Relaxed structures: Fm-3m Au(110) on I41/amd ThCl4(101)

4 cells of Au(110) on 1 of ThCl4(101), with [1-11] along [1-1-1]; the film is strained by +3.4% and −2.6% in the plane and −0.9% along its normal. The learned potential PET-MAD placed the film on the substrate, for up to three pairs of terminations. DFT then relaxed up to 6 Å on each side of the interface, with the rest of the substrate held and the rest of the film rigid, and the same atoms of each slab alone.

The interface (32 Au, 32 Cl and 8 Th atoms), relaxed in r2SCAN+rVV10:
72
Lattice="7.0828 0 0 1.9781 6.8009 0 0 0 48" pbc="T T F"
Cl 1.329 1.014 7.46
Cl 4.927 3.7 8.269
Cl 4.715 0.202 8.708
Cl 1.523 4.472 8.713
Th 2.759 2.068 9.299
Th 6.336 4.753 10.466
Cl 7.585 2.384 10.993
Cl 4.401 6.602 10.983
Cl 4.152 3.109 11.386
Cl 8.216 6.18 11.838
Cl 6.011 4.511 13.405
Cl 1.096 0.822 13.951
Cl 4.637 1.496 14.307
Cl 2.731 4.035 14.307
Th 7.912 5.939 14.736
Th 2.393 1.796 16.141
Cl 7.574 3.7 16.57
Cl 5.668 6.239 16.57
Cl 0.149 0.112 16.926
Cl 4.295 3.223 17.472
Cl 2.054 1.542 19.024
Cl 6.2 4.654 19.57
Cl 5.858 1.065 19.926
Cl 2.659 5.327 19.926
Th 3.956 2.969 20.355
Th 7.498 5.628 21.76
Cl 3.618 0.731 22.189
Cl 1.712 3.27 22.189
Cl 5.253 3.943 22.545
Cl 0.338 0.254 23.091
Cl 7.162 5.359 24.699
Cl 2.084 1.826 25.254
Cl 5.583 2.17 25.342
Cl 3.745 4.844 25.342
Th 2.013 6.798 25.972
Th 3.642 2.721 27.394
Cl 1.741 4.608 27.89
Cl 5.262 0.568 28.104
Cl 5.589 4.367 28.1
Cl 1.694 0.672 28.155
Au 3.336 2.741 30.493
Au 1.045 1.075 30.727
Au 5.586 4.463 30.674
Au 7.856 6.16 30.741
Au 3.464 0.225 31.936
Au 5.714 1.924 31.93
Au 8.017 3.609 31.917
Au 3.182 5.292 31.919
Au 3.322 2.768 33.413
Au 5.585 4.474 33.442
Au 1.056 1.077 33.486
Au 7.859 6.168 33.501
Au 3.466 0.23 34.847
Au 5.719 1.936 34.846
Au 7.999 3.626 34.846
Au 3.187 5.312 34.846
Au 1.057 1.079 36.325
Au 3.322 2.78 36.325
Au 5.588 4.48 36.325
Au 7.853 6.18 36.325
Au 3.469 0.23 37.711
Au 5.734 1.931 37.711
Au 8 3.631 37.711
Au 3.182 5.331 37.711
Au 1.06 1.075 39.312
Au 3.325 2.776 39.312
Au 5.591 4.476 39.312
Au 7.856 6.176 39.312
Au 3.47 0.224 40.533
Au 5.735 1.924 40.533
Au 8 3.624 40.533
Au 3.183 5.324 40.533

The slab of I41/amd ThCl4(101) alone (32 Cl and 8 Th atoms), relaxed in r2SCAN+rVV10:
40
Lattice="7.0828 0 0 1.9781 6.8009 0 0 0 35.84" pbc="T T F"
Cl 1.329 1.014 7.138
Cl 4.927 3.7 7.948
Cl 4.715 0.202 8.387
Cl 1.523 4.472 8.392
Th 2.759 2.068 8.978
Th 6.336 4.753 10.144
Cl 7.585 2.384 10.671
Cl 4.401 6.602 10.662
Cl 4.152 3.109 11.064
Cl 8.216 6.18 11.517
Cl 6.011 4.511 13.084
Cl 1.096 0.822 13.63
Cl 4.637 1.496 13.986
Cl 2.731 4.035 13.986
Th 7.912 5.939 14.415
Th 2.393 1.796 15.82
Cl 7.574 3.7 16.249
Cl 5.668 6.239 16.249
Cl 0.149 0.112 16.605
Cl 4.295 3.223 17.151
Cl 2.054 1.542 18.703
Cl 6.2 4.654 19.249
Cl 5.858 1.065 19.605
Cl 2.659 5.327 19.605
Th 3.956 2.969 20.034
Th 7.498 5.628 21.439
Cl 3.618 0.731 21.868
Cl 1.712 3.27 21.868
Cl 5.253 3.943 22.224
Cl 0.338 0.254 22.77
Cl 7.187 5.402 24.338
Cl 2.207 1.658 24.799
Cl 5.846 2.376 25.18
Cl 3.913 4.948 25.179
Th 0.015 0.01 25.718
Th 3.59 2.693 26.894
Cl 4.84 0.299 27.47
Cl 1.628 4.552 27.456
Cl 1.419 1.055 27.908
Cl 5.017 3.781 28.711

The strained slab of Fm-3m Au(110) alone (32 Au atoms), relaxed in r2SCAN+rVV10:
32
Lattice="7.0828 0 0 1.9781 6.8009 0 0 0 23.04" pbc="T T F"
Au 1.062 1.078 6.573
Au 3.328 2.778 6.573
Au 5.593 4.479 6.573
Au 7.857 6.179 6.573
Au 3.47 0.229 7.799
Au 5.735 1.929 7.798
Au 8 3.629 7.798
Au 3.182 5.33 7.797
Au 1.054 1.082 9.391
Au 3.319 2.783 9.391
Au 5.584 4.483 9.392
Au 7.849 6.183 9.391
Au 3.46 0.234 10.75
Au 5.726 1.933 10.749
Au 7.991 3.634 10.749
Au 3.173 5.334 10.749
Au 1.05 1.083 12.262
Au 3.315 2.783 12.262
Au 5.58 4.484 12.262
Au 7.845 6.184 12.262
Au 3.461 0.234 13.648
Au 5.727 1.934 13.648
Au 7.992 3.635 13.648
Au 3.174 5.335 13.648
Au 1.052 1.079 15.249
Au 3.318 2.78 15.249
Au 5.583 4.48 15.249
Au 7.848 6.18 15.249
Au 3.462 0.228 16.47
Au 5.727 1.928 16.47
Au 7.992 3.628 16.47
Au 3.175 5.328 16.47
